Relaxed surfaces of Re2S3Se (Imm2)

Miller indices refer to the conventional cell with roughly a = 6.7 Å, b = 6.7 Å, c = 9.5 Å. A slab's termination, or an adsorbate's site, needn't be the most stable one. Unless it was free, the lattice is the bulk crystal's, which may come from another functional.

A (001) slab (12 Re, 18 S and 6 Se atoms), relaxed in r2SCAN+rVV10 with the first 12 atoms held:
36
Lattice="6.6816 0 0 0 6.8093 0 0 0 26.617" pbc="T T F"
S 3.341 1.564 12.011
S 0 1.822 12.022
S 0 4.987 12.022
S 3.341 5.245 12.011
Re 1.402 0 12.315
Re 5.279 0 12.315
Re 0 1.392 14.287
Re 0 5.418 14.287
Se 1.656 3.405 14.475
Se 5.025 3.405 14.475
S 1.824 0 14.606
S 4.858 0 14.606
S 3.341 1.636 7.199
S 0 1.959 7.236
S 0 4.85 7.236
S 3.341 5.174 7.199
Re 1.879 3.405 7.659
Re 4.803 3.405 7.659
Re 3.341 1.979 9.534
Re 3.341 4.83 9.534
Se 1.683 0 9.714
Se 4.998 0 9.714
S 1.54 3.405 9.877
S 5.142 3.405 9.877
S 3.341 1.591 16.756
S 0 1.836 16.771
S 0 4.973 16.771
S 3.341 5.218 16.756
Re 1.909 3.405 17.06
Re 4.773 3.405 17.06
Re 3.341 1.98 18.958
Re 3.341 4.829 18.958
S 1.562 3.405 19.415
S 5.119 3.405 19.415
Se 1.824 0 19.469
Se 4.857 0 19.469

A (110) slab (12 Re, 18 S and 6 Se atoms), relaxed in r2SCAN+rVV10:
36
Lattice="6.7324 0 0 0.0266 6.7324 0 0 0 26.662" pbc="T T F"
Se 3.384 1.588 7.172
S 0.029 1.78 7.23
S 0.056 4.965 7.201
S 3.416 5.337 7.254
Re 1.471 0.01 7.677
Re 5.311 0.01 7.66
Re 0.027 5.301 9.545
Re 0.008 1.428 9.569
Se 5.04 3.368 9.751
S 1.539 3.358 9.85
S 1.842 6.719 9.888
S 4.961 6.729 9.868
S 3.329 1.482 12.025
S 3.332 5.126 12.049
S 6.686 1.783 12.054
Se 6.684 5.005 12.139
Re 1.92 3.311 12.334
Re 4.714 3.308 12.359
Re 3.305 1.904 14.303
Re 3.313 4.698 14.328
Se 1.626 6.673 14.523
S 1.492 3.293 14.613
S 5.136 3.282 14.637
S 4.848 6.659 14.608
S 6.615 1.67 16.794
S 6.637 4.79 16.774
S 3.268 5.08 16.812
Se 3.243 1.578 16.911
Re 1.33 6.599 17.117
Re 5.203 6.603 17.093
Re 6.6 1.294 19.002
Re 6.615 5.134 18.985
S 1.28 3.21 19.408
S 4.851 6.583 19.432
Se 5.03 3.227 19.49
S 1.666 6.568 19.461

A (211) slab (16 Re, 24 S and 8 Se atoms), relaxed in r2SCAN+rVV10 with the first 19 atoms held:
48
Lattice="6.7324 0 0 3.3422 11.1105 0 0 0 26.6062" pbc="T T F"
Re 5.359 6.497 11.204
Re 8.15 6.506 11.179
S 3.385 8.012 11.576
Se 1.715 2.524 11.726
S 6.743 8.289 11.693
S 5.22 2.499 11.81
Re 6.758 4.395 12.392
S 6.766 11.062 13.04
Se 0.071 0.03 13.159
S 1.85 5.544 13.243
S 4.933 5.543 13.271
Re 6.767 6.927 13.566
Re 2.043 1.467 14.094
Re 4.834 1.476 14.069
S 6.802 2.982 14.466
S 3.427 3.259 14.583
Se 8.474 8.604 14.616
S 5.247 8.58 14.7
Re 6.785 10.475 15.282
S 3.194 9.94 7.218
Se 6.578 10.13 7.278
Re 1.339 0.244 8.333
Re 5.19 0.309 8.38
S 3.297 1.737 8.517
S 6.674 2.099 8.657
Se 4.659 7.222 8.853
S 8.215 7.693 9.01
Re 3.205 9.31 9.499
Se 3.439 5.343 9.94
S 6.756 4.978 10.129
S 5.075 10.469 10.343
S 8.223 10.575 10.425
Re 6.713 0.851 10.674
S 3.459 6.063 15.842
Se 6.828 6.085 16.041
S 1.641 0.549 16.22
S 5.251 0.534 16.175
Re 3.46 1.965 16.414
Re 4.88 7.546 16.925
Re 8.78 7.529 16.95
S 6.83 9.042 17.371
Se 5.058 3.408 17.718
S 2.058 3.462 17.652
S 3.456 9.311 17.679
Re 3.477 5.311 17.961
S 5.305 6.401 19.01
S 8.373 6.37 19.032
Re 3.466 7.65 19.199

A (103) slab (16 Re, 24 S and 8 Se atoms), relaxed in r2SCAN+rVV10 with the first 19 atoms held:
48
Lattice="6.6816 0 0 -3.3408 11.2649 0 0 0 26.5448" pbc="T T F"
Re -1.402 6.589 11.166
Re 1.402 6.589 11.166
S 3.341 8.136 11.55
Se 1.656 2.592 11.688
Se 5.025 2.592 11.688
S 0 8.365 11.669
Re 0 4.496 12.367
S 0 11.235 13.004
S 0 0.208 13.102
S 1.824 5.623 13.243
S 4.858 5.623 13.243
Re 0 7.02 13.541
Re 1.938 1.499 14.038
Re 4.743 1.499 14.038
S 0 3.045 14.422
S 3.341 3.274 14.541
Se -1.656 8.766 14.56
Se 1.656 8.766 14.56
Re 0 10.67 15.239
S 3.34 10.144 7.203
S 0 10.472 7.35
Re 1.46 0.314 8.359
Re 5.222 0.314 8.36
S 3.341 1.808 8.589
S 0 2.117 8.672
Se -1.648 7.648 8.833
Se 1.645 7.65 8.833
Re 3.34 9.503 9.47
S 0 5.062 10.103
S 3.341 5.384 10.24
S -1.547 10.68 10.385
S 1.547 10.681 10.385
Re 0 0.861 10.671
S 3.341 6.15 15.794
S 0 6.361 15.967
S 1.534 0.562 16.164
S 5.148 0.562 16.164
Re 3.341 1.975 16.366
Re -1.912 7.643 16.876
Re 1.913 7.644 16.875
S 0 9.188 17.308
S 3.341 9.415 17.58
Se 1.796 3.502 17.656
Se 4.886 3.501 17.656
Re 3.341 5.428 17.914
S -1.513 6.5 18.974
S 1.513 6.5 18.974
Re 3.341 7.782 19.123
